Relaxed surfaces of DyNiSi2 (Cmcm)

Miller indices refer to the conventional cell with roughly a = 4.0 Å, b = 16.3 Å, c = 3.9 Å. A slab's termination, or an adsorbate's site, needn't be the most stable one. Unless it was free, the lattice is the bulk crystal's, which may come from another functional.

A (131) slab (6 Dy, 6 Ni and 12 Si atoms), relaxed in RPBE:
24
Lattice="5.677 0 0 1.3989 9.3072 0 0 0 21.8184" pbc="T T F"
Ni 4.956 4.235 7.967
Si 6.425 8.215 8.06
Dy 2.08 5.454 8.334
Si 0.909 2.658 8.374
Si 3.328 2.681 8.369
Si 4.93 6.435 8.525
Dy 3.525 9.218 8.586
Ni 4.942 1.056 8.947
Ni 2.136 3.106 10.394
Si 3.572 6.944 10.523
Dy 4.99 4.164 10.722
Si 0.651 1.4 10.891
Si 3.654 1.415 10.928
Dy 6.391 7.958 11.096
Si 2.132 5.177 11.295
Ni 3.568 9.016 11.424
Ni 5.04 1.759 12.871
Dy 2.18 2.903 13.233
Si 6.451 5.686 13.294
Si 0.977 0.134 13.449
Si 3.396 0.156 13.445
Dy 3.624 6.668 13.484
Si 4.957 3.907 13.758
Ni 6.425 7.887 13.852

A (131) slab with H added as an adsorbate (6 Dy, 1 H, 6 Ni and 12 Si atoms), relaxed in RPBE with the first 13 atoms held:
25
Lattice="5.677 0 0 1.3989 9.3072 0 0 0 21.8184" pbc="T T F"
Ni 4.956 4.235 6.717
Si 6.425 8.215 6.81
Si 0.909 2.658 7.124
Si 3.328 2.681 7.119
Dy 2.08 5.454 7.084
Si 4.93 6.435 7.275
Dy 3.525 9.218 7.336
Ni 4.942 1.056 7.697
Ni 2.136 3.106 9.144
Si 3.572 6.944 9.273
Dy 4.99 4.164 9.472
Si 0.651 1.4 9.641
Si 3.654 1.415 9.678
Dy 6.408 7.96 9.839
Si 2.128 5.182 10.035
Ni 3.582 9.019 10.172
Ni 5.064 1.73 11.642
Dy 2.219 2.872 11.948
Si 0.908 5.728 12.076
Si 1.014 0.124 12.212
Si 3.415 0.144 12.202
Dy 3.692 6.669 12.211
Si 5.067 3.881 12.43
Ni 6.458 7.909 12.622
H 4.354 4.511 13.669

A (131) slab with H added as an adsorbate (6 Dy, 1 H, 6 Ni and 12 Si atoms), relaxed in RPBE with the first 13 atoms held:
25
Lattice="5.677 0 0 1.3989 9.3072 0 0 0 21.8184" pbc="T T F"
Ni 4.956 4.235 6.717
Si 6.425 8.215 6.81
Si 0.909 2.658 7.124
Si 3.328 2.681 7.119
Dy 2.08 5.454 7.084
Si 4.93 6.435 7.275
Dy 3.525 9.218 7.336
Ni 4.942 1.056 7.697
Ni 2.136 3.106 9.144
Si 3.572 6.944 9.273
Dy 4.99 4.164 9.472
Si 0.651 1.4 9.641
Si 3.654 1.415 9.678
Dy 6.394 7.954 9.815
Si 2.133 5.179 10.037
Ni 3.583 9.007 10.221
Ni 5.036 1.792 11.62
Dy 2.161 2.929 11.986
Si 6.435 5.696 12.025
Si 0.919 0.14 12.206
Si 3.393 0.232 12.174
Dy 3.59 6.666 12.241
Si 4.928 3.931 12.503
Ni 6.347 7.886 12.66
H 4.949 8.284 13.414

A (131) slab with H added as an adsorbate (6 Dy, 1 H, 6 Ni and 12 Si atoms), relaxed in RPBE with the first 13 atoms held:
25
Lattice="5.677 0 0 1.3989 9.3072 0 0 0 21.8184" pbc="T T F"
Ni 4.956 4.235 6.717
Si 6.425 8.215 6.81
Si 0.909 2.658 7.124
Si 3.328 2.681 7.119
Dy 2.08 5.454 7.084
Si 4.93 6.435 7.275
Dy 3.525 9.218 7.336
Ni 4.942 1.056 7.697
Ni 2.136 3.106 9.144
Si 3.572 6.944 9.273
Dy 4.99 4.164 9.472
Si 0.651 1.4 9.641
Si 3.654 1.415 9.678
Dy 6.4 7.946 9.864
Si 2.109 5.199 10.007
Ni 3.565 9.016 10.158
Ni 5.041 1.749 11.622
Dy 2.203 2.952 11.991
Si 6.475 5.692 12.132
Si 0.987 0.135 12.19
Si 3.383 0.167 12.184
Dy 3.628 6.633 12.233
Si 4.961 3.906 12.497
Ni 6.419 7.912 12.588
H 2.106 5.105 12.991

A (131) slab with CO added as an adsorbate (1 C, 6 Dy, 6 Ni, 1 O and 12 Si atoms), relaxed in RPBE with the first 13 atoms held:
26
Lattice="5.677 0 0 1.3989 9.3072 0 0 0 21.8184" pbc="T T F"
Ni 4.956 4.235 6.717
Si 6.425 8.215 6.81
Si 0.909 2.658 7.124
Si 3.328 2.681 7.119
Dy 2.08 5.454 7.084
Si 4.93 6.435 7.275
Dy 3.525 9.218 7.336
Ni 4.942 1.056 7.697
Ni 2.136 3.106 9.144
Si 3.572 6.944 9.273
Dy 4.99 4.164 9.472
Si 0.651 1.4 9.641
Si 3.654 1.415 9.678
Dy 6.388 7.971 9.863
Si 2.147 5.174 10.051
Ni 3.564 9.012 10.169
Ni 5.034 1.808 11.605
Dy 2.174 2.905 11.991
Si 6.422 5.724 11.968
Si 0.917 0.147 12.143
Si 3.437 0.174 12.145
Dy 3.611 6.711 12.264
Si 4.956 3.948 12.494
Ni 6.417 7.862 12.872
C 6.383 7.8 14.652
O 6.364 7.764 15.813
